Relaxed structures from a DFT study of B on In's site next to interstitial H in InP (F-43m)

They can include metastable forms and reference structures, such as a clean host or a free molecule. Learned potentials proposed many of the starting structures, and made any amorphous part.

A periodic cell (BHIn127P128, charge +1), relaxed in HSE06:
257
Lattice="-11.8042 11.8042 11.8042 11.8042 -11.8042 11.8042 11.8042 11.8042 -11.8042" pbc="T T T"
In 8.775 11.798 -8.775
P 13.25 7.46 -7.462
P 10.337 10.335 -7.4
P 7.333 13.302 -7.333
In 5.896 5.895 -5.896
In 8.86 8.847 -5.911
In 5.875 11.796 -5.874
P 7.363 4.415 -4.417
P 4.412 7.352 -4.412
P 10.327 7.377 -4.432
P 7.377 10.317 -4.43
P 4.409 13.281 -4.409
In 8.848 5.896 -2.954
In 14.755 5.906 -2.968
In 5.898 8.836 -2.951
In 11.802 8.853 -2.954
In 8.851 11.796 -2.952
In 2.968 17.68 -2.968
In 5.886 2.944 -2.934
In 2.934 5.871 -2.934
In 2.941 11.795 -2.941
In 5.9 14.75 -2.943
P 7.39 1.48 -1.478
P 13.28 1.482 -1.485
P 19.204 1.467 -1.468
P 10.333 4.427 -1.483
P 16.234 4.427 -1.487
P 7.35 7.343 -1.471
P 1.472 7.372 -1.472
P 13.282 7.376 -1.484
P 4.428 10.32 -1.477
P 10.321 10.319 -1.475
P 1.468 13.273 -1.468
P 7.379 13.275 -1.476
P 4.426 16.224 -1.466
P 1.487 19.148 -1.487
P 4.344 4.342 -1.446
In 11.812 0.006 0.007
In 17.708 0.002 0.003
In 2.873 2.814 0.033
In 8.864 2.954 0.002
In 14.756 2.953 -0.008
In -0.002 5.9 0.002
In 5.859 5.855 0
In 11.807 5.901 -0.007
In 2.951 8.85 0.002
In 8.837 8.834 -0.007
In -0.007 11.796 0.007
In 5.903 11.797 -0.003
In 2.951 14.742 0.005
In 0.011 17.672 -0.011
H -0.841 0.839 0.839
P 7.39 -1.479 1.48
P 13.28 -1.485 1.483
P 19.204 -1.469 1.468
P 4.465 1.466 1.466
P 10.336 1.482 1.483
P 16.23 1.474 1.474
P 1.469 4.404 1.467
P 7.381 4.427 1.475
P 13.28 4.425 1.471
P -1.474 7.378 1.474
P 4.427 7.372 1.477
P 10.327 7.373 1.468
P 1.485 10.328 1.483
P 7.377 10.321 1.472
P -1.483 13.272 1.483
P 4.431 13.271 1.477
P 1.478 16.218 1.48
P -1.466 19.143 1.466
P -1.657 1.657 1.657
In 2.873 0.033 2.813
In -0.034 20.735 2.814
In 5.886 -2.934 2.945
In 2.957 5.893 2.944
In 14.747 5.904 2.946
In 11.8 8.853 2.938
In 8.85 11.805 2.94
In 5.895 14.759 2.949
In 2.934 17.722 2.945
In 8.864 0.001 2.954
In 14.756 -0.008 2.953
In 0.007 3.029 3.03
In 5.917 2.961 2.961
In 11.807 2.96 2.961
In 17.681 2.96 2.96
In -2.96 5.927 2.96
In 8.855 5.909 2.955
In 5.908 8.85 2.957
In 0.008 8.852 2.953
In -2.96 11.8 2.961
In 2.97 11.797 2.967
In -0.002 14.744 2.954
In -2.961 17.691 2.961
P 4.344 -1.446 4.342
P 7.363 -4.418 4.416
P 10.333 -1.483 4.427
P 16.234 -1.487 4.427
P 1.469 1.467 4.404
P 7.381 1.475 4.427
P 13.28 1.471 4.425
P 4.432 4.428 4.428
P 10.33 4.439 4.44
P 16.215 4.434 4.435
P -4.434 7.393 4.434
P 1.487 7.374 4.427
P 7.389 7.387 4.441
P 13.27 7.378 4.421
P -1.471 10.328 4.426
P 10.324 10.326 4.415
P -4.44 13.278 4.44
P 1.483 13.275 4.427
P 7.377 13.279 4.424
P -1.475 16.227 4.427
P 4.417 16.245 4.416
P -4.428 19.176 4.428
P -1.498 4.471 4.471
P 4.461 10.333 4.454
In 5.896 -5.896 5.895
In 8.848 -2.955 5.896
In 14.755 -2.968 5.906
In 2.934 -2.934 5.871
In -0.002 0.002 5.901
In 5.859 0 5.855
In 11.807 -0.007 5.901
In 2.957 2.944 5.893
In 14.747 2.946 5.904
In -2.96 2.959 5.927
In 8.855 2.955 5.909
In -5.899 5.899 5.899
In 0.007 5.929 5.929
In 5.909 5.908 5.909
In 11.804 5.919 5.919
In -2.946 8.86 5.904
In 2.968 8.853 5.906
In 8.86 8.87 5.919
In -5.919 11.804 5.919
In 0.007 11.801 5.902
In 5.949 11.804 5.945
In -2.955 14.753 5.909
In 2.954 14.76 5.896
In 0 17.749 5.856
P 7.35 -1.471 7.343
P 1.471 16.258 7.343
P 4.412 -4.412 7.352
P 10.327 -4.432 7.377
P 1.472 -1.472 7.373
P 13.282 -1.484 7.377
P -1.474 1.474 7.378
P 4.427 1.477 7.373
P 10.327 1.467 7.373
P -4.434 4.434 7.393
P 1.487 4.427 7.374
P 7.389 4.441 7.387
P 13.27 4.42 7.378
P -7.374 7.374 7.374
P -1.477 7.395 7.395
P 4.452 7.392 7.392
P 10.337 7.413 7.413
P -4.421 10.338 7.378
P 1.484 10.326 7.377
P -7.413 13.271 7.413
P -1.468 13.281 7.373
P 4.432 13.281 7.377
P 13.25 -7.462 7.46
P 7.462 10.358 7.46
In 8.86 -5.911 8.848
In 5.898 -2.951 8.836
In 8.837 -0.008 8.834
In 5.908 2.956 8.85
In -5.876 8.836 8.836
In 5.911 14.748 8.848
In 0.007 14.771 8.834
In 11.802 -2.954 8.853
In 2.951 0.002 8.85
In 11.8 2.938 8.853
In 0.007 2.953 8.852
In -2.946 5.903 8.861
In 2.968 5.906 8.853
In 8.86 5.918 8.871
In 0.009 8.863 8.863
In 5.933 8.87 8.87
In 11.868 8.858 8.858
In -8.858 11.74 8.859
In -2.938 11.808 8.853
In 2.954 11.806 8.853
In 8.991 11.837 8.932
P 10.336 -7.4 10.336
P 7.377 -4.43 10.317
P 4.428 -1.478 10.321
P 10.321 -1.476 10.319
P 1.485 1.483 10.329
P 7.377 1.471 10.321
P -1.471 4.425 10.328
P 10.324 4.414 10.326
P 4.461 4.454 10.333
P -4.42 7.378 10.338
P 1.484 7.376 10.327
P -7.344 10.317 10.317
P -1.469 10.336 10.336
P 4.432 10.332 10.333
P 7.462 7.46 10.358
P 10.676 10.52 10.52
P -10.52 12.932 10.52
B -11.383 11.382 11.383
In -8.857 8.858 11.74
In 8.774 -8.775 11.798
In 5.874 -5.874 11.797
In 8.851 -2.952 11.797
In 2.941 -2.941 11.796
In -0.007 0.006 11.796
In 5.903 -0.003 11.797
In 8.85 2.94 11.806
In -2.96 2.96 11.801
In 2.97 2.966 11.797
In -5.919 5.919 11.804
In 0.007 5.901 11.802
In 5.949 5.945 11.804
In -2.938 8.853 11.809
In 2.954 8.853 11.806
In 8.99 8.93 11.837
In -5.867 11.793 11.793
P -10.52 10.519 12.932
P 7.332 -7.332 13.302
P 4.409 -4.409 13.282
P 1.468 -1.468 13.273
P 7.379 -1.476 13.275
P -1.482 1.482 13.273
P 4.431 1.477 13.272
P -4.439 4.439 13.279
P 1.483 4.427 13.276
P 7.377 4.423 13.279
P -7.413 7.412 13.271
P -1.468 7.373 13.281
P 4.432 7.377 13.281
In 2.951 0.004 14.742
In -0.001 2.954 14.745
In 5.911 8.847 14.748
In 5.9 -2.944 14.75
In 5.895 2.949 14.759
In -2.955 5.908 14.753
In 2.954 5.896 14.761
In 0.007 8.834 14.771
P 4.426 -1.467 16.225
P 1.478 1.48 16.219
P -1.475 4.427 16.228
P 4.417 4.415 16.245
P 1.471 7.343 16.258
In 2.968 -2.969 17.68
In 0.011 -0.011 17.672
In 2.934 2.944 17.723
In -2.961 2.961 17.691
In 0 5.855 17.75
P 1.487 -1.487 19.148
P -1.466 1.466 19.144
P -4.428 4.428 19.176
In -0.034 2.814 20.736

A periodic cell (BHIn127P128, charge -1), relaxed in HSE06:
257
Lattice="-11.8042 11.8042 11.8042 11.8042 -11.8042 11.8042 11.8042 11.8042 -11.8042" pbc="T T T"
In 11.929 8.91 -8.91
P 7.378 7.379 -7.379
P 13.287 7.37 -7.37
P 10.362 10.311 -7.411
In 5.949 11.811 -5.951
In 5.902 5.902 -5.903
In 11.803 5.906 -5.906
In 8.87 8.867 -5.929
P 7.353 4.414 -4.414
P 13.274 4.425 -4.425
P 4.422 7.369 -4.42
P 10.318 7.377 -4.431
P 7.384 10.327 -4.44
In 17.705 2.95 -2.95
In 11.799 2.95 -2.951
In 8.839 5.9 -2.955
In 14.752 5.9 -2.95
In 5.904 8.853 -2.961
In 11.801 8.855 -2.96
In 8.855 11.805 -2.96
In 5.904 14.759 -2.964
In 5.866 2.936 -2.936
In 2.948 5.884 -2.941
In 2.936 17.733 -2.933
P 7.367 1.471 -1.471
P 13.276 1.474 -1.475
P 19.179 1.485 -1.485
P 10.321 4.427 -1.477
P 16.225 4.427 -1.474
P 1.476 7.379 -1.476
P 7.346 7.352 -1.472
P 13.274 7.38 -1.478
P 4.428 10.33 -1.483
P 10.32 10.322 -1.477
P 7.377 13.281 -1.483
P 4.426 16.235 -1.485
P 4.342 4.346 -1.445
P 1.493 19.215 -1.441
In 5.875 -0.002 0.002
In 11.797 0 0
In 17.709 0.016 -0.016
In 2.822 2.828 0.024
In 8.843 2.949 -0.001
In 14.752 2.951 0.004
In 5.852 5.854 -0.007
In 11.798 5.903 -0.003
In 8.836 8.838 -0.007
In 2.95 8.854 -0.003
In -0.001 11.811 0
In 5.9 11.807 -0.005
In 2.948 14.764 -0.003
In 0.001 17.732 0.002
P 1.341 -1.341 1.341
P 7.369 -1.475 1.475
P 13.276 -1.475 1.475
P 19.175 -1.465 1.465
P 4.392 1.441 1.493
P 10.327 1.484 1.482
P 16.229 1.476 1.476
P 1.464 4.433 1.465
P 7.364 4.419 1.477
P 13.274 4.431 1.478
P -1.477 7.379 1.476
P 4.422 7.373 1.473
P 10.321 7.376 1.474
P 1.474 10.331 1.475
P 7.373 10.326 1.47
P 4.424 13.282 1.471
P 1.475 16.238 1.475
P -1.442 19.215 1.493
In 20.78 -0.024 2.822
In 0.024 2.827 2.823
In 17.715 -2.946 2.946
In 2.893 -0.125 2.894
In 8.843 0.003 2.949
In 5.874 2.933 2.937
In 17.723 2.941 2.948
In -2.941 5.884 2.948
In 2.946 5.893 2.946
In 11.801 8.854 2.95
In 8.852 11.8 2.948
In -0.003 14.764 2.949
In 5.903 14.754 2.948
In -2.934 17.733 2.937
In 5.901 -2.96 2.96
In 11.801 -2.951 2.951
In 14.753 0.003 2.95
In 11.796 2.968 2.966
In 8.843 5.899 2.951
In 14.754 5.901 2.956
In 5.903 8.848 2.951
In -0.003 8.854 2.95
In 2.95 11.807 2.951
In 2.96 17.707 2.96
P 19.262 1.445 4.342
P -1.446 4.346 4.342
P 7.386 -4.431 4.431
P 13.281 -4.425 4.425
P 4.434 -1.484 4.434
P 10.326 -1.471 4.424
P 16.235 -1.474 4.422
P 1.493 1.441 4.393
P 7.373 1.485 4.427
P 13.278 1.483 4.428
P 4.425 4.426 4.425
P 16.239 4.42 4.422
P -4.421 7.369 4.422
P 1.473 7.373 4.422
P 7.383 7.382 4.435
P 13.277 7.382 4.431
P -1.483 10.33 4.428
P 4.425 10.326 4.425
P 10.327 10.328 4.425
P 1.47 13.282 4.424
P 7.377 13.278 4.422
P -1.486 16.235 4.427
P 4.431 16.222 4.431
P 10.332 4.458 4.452
In 5.903 -5.904 5.904
In 11.802 -5.902 5.902
In 2.96 -2.96 5.902
In 14.76 -2.951 5.903
In 8.854 -2.948 5.904
In 0.001 -0.002 5.876
In 5.898 0 5.898
In 11.801 0.005 5.901
In -2.937 2.936 5.867
In 2.936 2.933 5.875
In 8.849 2.964 5.904
In 14.755 2.96 5.905
In -5.903 5.902 5.902
In -0.008 5.854 5.853
In 5.901 5.902 5.902
In 11.796 5.951 5.95
In 2.95 8.848 5.903
In -2.961 8.853 5.905
In 8.863 8.855 5.92
In -5.952 11.811 5.95
In -0.006 11.807 5.901
In 5.902 11.806 5.902
In -2.965 14.759 5.904
In 2.948 14.754 5.904
P 16.256 1.472 7.346
P -1.472 7.352 7.346
P 7.376 -7.377 7.377
P 13.276 -7.377 7.377
P 4.431 -4.431 7.386
P 10.33 -4.422 7.377
P 1.475 -1.475 7.37
P 7.378 -1.471 7.379
P 13.281 -1.47 7.373
P -1.471 1.471 7.367
P 4.426 1.485 7.374
P 10.327 1.483 7.377
P -4.415 4.414 7.354
P 1.477 4.419 7.364
P 13.281 4.44 7.385
P 7.389 4.45 7.39
P -7.379 7.379 7.378
P 4.435 7.382 7.384
P -4.441 10.327 7.385
P 1.47 10.326 7.373
P 7.376 10.332 7.377
P -1.484 13.281 7.377
P 4.421 13.278 7.377
P 10.359 7.462 7.458
In 2.948 0.003 8.844
In 14.77 0.007 8.836
In -0.001 2.949 8.844
In 5.904 2.964 8.849
In -2.955 5.9 8.84
In 2.951 5.899 8.844
In -0.008 8.838 8.836
In 11.826 -8.868 8.867
In 8.853 -5.901 8.854
In 5.903 -2.948 8.854
In 11.808 -2.948 8.853
In 8.853 0.004 8.854
In 11.803 2.96 8.855
In 8.867 5.937 8.868
In -5.93 8.867 8.871
In 5.919 8.855 8.863
In -2.961 11.805 8.855
In 2.947 11.8 8.853
In 8.867 11.782 8.868
In 11.828 8.981 8.976
P 10.318 -7.376 10.319
P 7.377 -4.422 10.33
P 4.424 -1.471 10.326
P 10.329 -1.472 10.33
P 1.481 1.484 10.327
P 7.377 1.483 10.327
P 13.285 1.477 10.32
P -1.477 4.427 10.321
P 10.333 4.437 10.333
P 4.452 4.458 10.332
P -4.431 7.377 10.319
P 1.474 7.376 10.321
P -1.477 10.322 10.32
P 4.425 10.328 10.328
P 7.458 7.462 10.359
P -7.412 10.311 10.363
H 10.47 -10.47 10.47
P 12.986 -10.483 10.483
P 10.482 10.622 10.483
B 11.168 -11.169 11.169
In 8.867 -8.868 11.826
In 5.902 -5.902 11.802
In 11.788 -5.905 11.788
In 2.95 -2.951 11.801
In 8.852 -2.948 11.808
In -0.001 0 11.797
In 5.9 0.005 11.801
In -2.951 2.95 11.8
In 2.966 2.968 11.797
In 8.855 2.96 11.804
In -5.907 5.906 11.803
In -0.003 5.903 11.799
In 5.949 5.951 11.797
In -2.961 8.855 11.801
In 2.949 8.854 11.801
In 8.976 8.981 11.828
In -8.911 8.91 11.929
P 10.482 -10.483 12.986
P 7.376 -7.377 13.276
P 4.425 -4.425 13.282
P 1.474 -1.475 13.277
P 7.373 -1.47 13.282
P -1.475 1.474 13.276
P 4.428 1.483 13.278
P 10.32 1.477 13.286
P -4.426 4.425 13.275
P 1.477 4.431 13.274
P 7.384 4.44 13.281
P -7.37 7.37 13.288
P -1.478 7.38 13.275
P 4.431 7.382 13.278
In 5.903 -2.951 14.76
In 2.95 0.003 14.754
In 8.836 0.007 14.77
In 0.004 2.951 14.752
In 5.904 2.96 14.755
In -2.951 5.9 14.752
In 2.955 5.901 14.755
P 4.422 -1.474 16.235
P 1.476 1.476 16.23
P -1.474 4.427 16.226
P 4.422 4.42 16.239
P 7.346 1.472 16.256
In 2.946 -2.946 17.715
In -0.017 0.016 17.709
In -2.951 2.95 17.705
In 2.948 2.941 17.724
P 1.464 -1.465 19.175
P -1.486 1.485 19.18
P 4.342 1.445 19.263
In 2.822 -0.024 20.781

A periodic cell (BHIn127P128, charge +1), relaxed in DD-r2SCAN (10.3% exact exchange):
257
Lattice="-11.784 11.784 11.784 11.784 -11.784 11.784 11.784 11.784 -11.784" pbc="T T T"
In 8.759 11.776 -8.76
P 13.227 7.448 -7.448
P 10.319 10.317 -7.387
P 7.32 13.279 -7.32
In 5.885 5.886 -5.886
In 11.783 5.936 -5.938
In 8.845 8.833 -5.9
In 5.864 11.777 -5.864
P 7.35 4.409 -4.41
P 4.404 7.34 -4.405
P 10.309 7.365 -4.423
P 7.364 10.3 -4.423
P 4.401 13.26 -4.401
In 11.791 2.963 -2.965
In 14.73 5.896 -2.962
In 2.962 17.651 -2.962
In 5.876 2.941 -2.928
In 2.929 5.863 -2.929
In 8.832 5.886 -2.949
In 5.888 8.822 -2.946
In 11.782 8.838 -2.948
In 2.935 11.776 -2.936
In 8.835 11.777 -2.947
In 5.889 14.726 -2.938
P 7.376 1.478 -1.476
P 13.256 1.481 -1.482
P 10.314 4.42 -1.48
P 16.206 4.419 -1.483
P 7.336 7.33 -1.468
P 1.469 7.361 -1.469
P 13.259 7.364 -1.48
P 4.419 10.304 -1.475
P 10.303 10.302 -1.472
P 1.464 13.251 -1.464
P 7.365 13.253 -1.473
P 4.417 16.197 -1.463
P 1.483 19.117 -1.483
P 4.335 4.336 -1.443
In 11.791 0.008 0.008
In 17.676 0.002 0.002
In 2.867 2.809 0.032
In 8.848 2.95 0.002
In 14.73 2.948 -0.007
In 5.847 5.845 0
In -0.003 5.891 0.002
In 11.786 5.891 -0.006
In 2.945 8.836 0.002
In 8.821 8.819 -0.007
In -0.008 11.776 0.008
In 5.892 11.777 -0.003
In 2.945 14.717 0.005
In 0.01 17.641 -0.01
H -0.837 0.839 0.839
P 7.376 -1.476 1.479
P 13.256 -1.482 1.481
P 4.457 1.464 1.464
P 10.317 1.481 1.481
P 16.201 1.472 1.472
P 1.466 4.397 1.464
P 7.367 4.42 1.473
P 13.257 4.418 1.469
P -1.472 7.366 1.472
P 4.418 7.361 1.475
P 10.309 7.36 1.465
P 1.482 10.312 1.481
P 7.363 10.304 1.469
P 4.423 13.249 1.475
P -1.481 13.25 1.481
P 1.475 16.191 1.479
P -1.464 19.111 1.464
P -1.654 1.654 1.654
In 2.867 0.032 2.809
In -0.032 20.7 2.809
In 5.876 -2.928 2.941
In 8.848 0.002 2.95
In 14.73 -0.007 2.948
In 2.951 5.883 2.939
In 14.721 5.894 2.942
In 0.007 8.837 2.948
In 11.778 8.838 2.933
In 8.834 11.786 2.935
In -0.003 14.719 2.95
In 5.884 14.734 2.945
In 2.928 17.692 2.941
In 0.007 3.024 3.024
In 5.906 2.956 2.956
In 11.787 2.956 2.957
In 17.65 2.954 2.955
In -2.955 5.917 2.955
In 8.839 5.899 2.95
In 5.897 8.835 2.952
In -2.957 11.781 2.957
In 2.965 11.777 2.963
In -2.956 17.661 2.956
P 4.335 -1.444 4.336
P 7.35 -4.41 4.409
P 10.314 -1.48 4.42
P 16.206 -1.484 4.419
P 1.466 1.464 4.397
P 7.367 1.472 4.42
P 13.257 1.469 4.418
P 4.423 4.421 4.421
P 10.311 4.433 4.433
P 16.187 4.427 4.427
P -4.428 7.38 4.427
P 1.483 7.361 4.419
P 7.374 7.374 4.434
P 13.247 7.366 4.414
P -1.469 10.31 4.418
P 4.453 10.315 4.447
P 10.305 10.308 4.407
P -4.433 13.257 4.433
P 1.48 13.253 4.42
P 7.363 13.256 4.416
P -1.473 16.2 4.42
P 4.409 16.217 4.409
P -4.421 19.144 4.421
P -1.496 4.463 4.464
In 5.847 0 5.846
In 5.885 -5.886 5.886
In 11.783 -5.939 5.936
In 14.73 -2.962 5.896
In 2.929 -2.929 5.863
In 8.832 -2.949 5.886
In -0.003 0.002 5.891
In 11.786 -0.007 5.892
In 2.951 2.939 5.884
In 8.839 2.95 5.899
In 14.721 2.942 5.894
In -2.955 2.954 5.917
In -5.89 5.89 5.89
In 0.006 5.92 5.92
In 5.898 5.898 5.898
In 11.783 5.91 5.91
In -2.942 8.846 5.894
In 2.962 8.838 5.896
In 8.842 8.856 5.908
In -5.91 11.785 5.91
In 0.006 11.781 5.891
In 5.938 11.784 5.936
In -2.95 14.729 5.899
In 2.948 14.735 5.886
P 4.404 -4.405 7.34
P 7.336 -1.469 7.33
P 1.468 16.231 7.33
P 13.227 -7.448 7.448
P 10.309 -4.423 7.365
P 1.469 -1.469 7.361
P 13.259 -1.48 7.364
P -1.472 1.472 7.366
P 4.418 1.474 7.361
P 10.309 1.465 7.36
P -4.428 4.427 7.381
P 1.483 4.419 7.361
P 7.374 4.433 7.374
P 13.247 4.414 7.366
P -7.363 7.362 7.362
P -1.476 7.383 7.383
P 4.443 7.379 7.379
P 10.317 7.4 7.4
P -4.414 10.321 7.366
P 1.48 10.309 7.364
P 7.448 10.34 7.448
P -7.401 13.25 7.4
P -1.466 13.259 7.36
P 4.423 13.258 7.365
In 8.845 -5.901 8.833
In 5.888 -2.946 8.822
In 11.782 -2.948 8.838
In 2.945 0.002 8.836
In 8.821 -0.007 8.819
In 0.007 2.948 8.837
In 11.778 2.933 8.838
In 5.897 2.951 8.835
In -2.943 5.894 8.846
In 2.962 5.896 8.838
In -5.867 8.822 8.822
In 0.007 8.848 8.848
In 11.844 8.843 8.843
In -8.843 11.723 8.843
In -2.933 11.789 8.838
In 2.947 11.786 8.838
In 5.9 14.723 8.833
In 8.842 5.908 8.856
In 5.92 8.855 8.855
In 8.974 11.815 8.916
P 10.319 -7.387 10.317
P 7.364 -4.423 10.3
P 4.42 -1.475 10.304
P 10.303 -1.472 10.302
P 1.482 1.481 10.312
P 7.363 1.469 10.304
P -1.47 4.418 10.311
P 4.453 4.447 10.315
P 10.305 4.407 10.308
P -4.414 7.366 10.321
P 1.48 7.364 10.309
P 7.448 7.448 10.34
P -7.333 10.301 10.301
P -1.467 10.319 10.32
P 4.422 10.315 10.315
P 7.386 13.248 10.317
P 10.655 10.502 10.503
P -10.503 12.912 10.503
B -11.364 11.363 11.363
In -8.843 8.843 11.723
In 8.76 -8.76 11.776
In 5.864 -5.864 11.777
In 2.935 -2.936 11.777
In 8.836 -2.947 11.777
In -0.008 0.007 11.776
In 5.892 -0.003 11.778
In 8.834 2.935 11.786
In -2.957 2.956 11.781
In 2.965 2.963 11.777
In -5.91 5.91 11.785
In 0.006 5.891 11.781
In 5.938 5.936 11.784
In -2.933 8.838 11.789
In 2.947 8.838 11.786
In 8.974 8.916 11.816
In -5.858 11.774 11.774
P -10.503 10.503 12.912
P 4.423 1.475 13.249
P 7.386 10.317 13.248
P 7.32 -7.321 13.279
P 4.401 -4.401 13.26
P 1.464 -1.465 13.251
P 7.365 -1.474 13.253
P -1.481 1.481 13.25
P -4.433 4.433 13.257
P 1.48 4.42 13.253
P 7.363 4.416 13.257
P -7.401 7.4 13.251
P -1.466 7.36 13.259
P 4.422 7.365 13.259
In 5.889 -2.938 14.726
In 2.945 0.005 14.717
In -0.003 2.95 14.719
In 5.884 2.945 14.734
In -2.95 5.899 14.729
In 2.948 5.886 14.736
In 0.007 8.819 14.747
In 5.9 8.833 14.723
P 4.417 -1.463 16.198
P 1.475 1.478 16.191
P -1.473 4.42 16.2
P 4.409 4.409 16.218
P 1.468 7.33 16.231
In 0.01 -0.01 17.642
In 2.962 -2.962 17.651
In 2.928 2.941 17.692
In -2.957 2.956 17.661
P 1.483 -1.483 19.117
P -1.464 1.464 19.111
P -4.421 4.421 19.144
In -0.032 2.809 20.7
